Relaxed crystal structures

ZrO2 (P21/c), relaxed in HSE06:
{"group": "P2_1/c", "cell": {"a": 5.151, "b": 5.198, "c": 5.321, "beta": 99.58}, "sites": [["Zr", "4e", 0.2245, 0.042, 0.2909], ["O", "4e", 0.0486, 0.7433, 0.5228], ["O", "4e", 0.4335, 0.1717, 0.651]]}

Sn5Se7 (C2/m), relaxed in HSE06:
{"group": "C2/m", "cell": {"a": 13.472, "b": 3.997, "c": 12.681, "beta": 103.37}, "sites": [["Sn", "2a", 0, 0, 0], ["Sn", "4i", 0.1263, 0, 0.4442], ["Sn", "4i", 0.3386, 0, 0.1779], ["Se", "2d", 0, 0.5, 0.5], ["Se", "4i", 0.0137, 0, 0.7923], ["Se", "4i", 0.2707, 0, 0.634], ["Se", "4i", 0.3565, 0, 0.9627]]}

SrPo (Fm-3m), relaxed in HSE06:
{"group": "Fm-3m", "cell": {"a": 6.851}, "sites": [["Sr", "4a", 0, 0, 0], ["Po", "4b", 0.5, 0.5, 0.5]]}

Sn2O3 (P21/c), relaxed in HSEsol:
{"group": "P2_1/c", "cell": {"a": 10.996, "b": 4.786, "c": 5.708, "beta": 102.8}, "sites": [["Sn", "4e", 0.1215, 0.0022, 0.8943], ["Sn", "4e", 0.3679, 0.0002, 0.6736], ["O", "4e", 0.049, 0.6933, 0.654], ["O", "4e", 0.1959, 0.3024, 0.1404], ["O", "4e", 0.295, 0.6811, 0.4457]]}
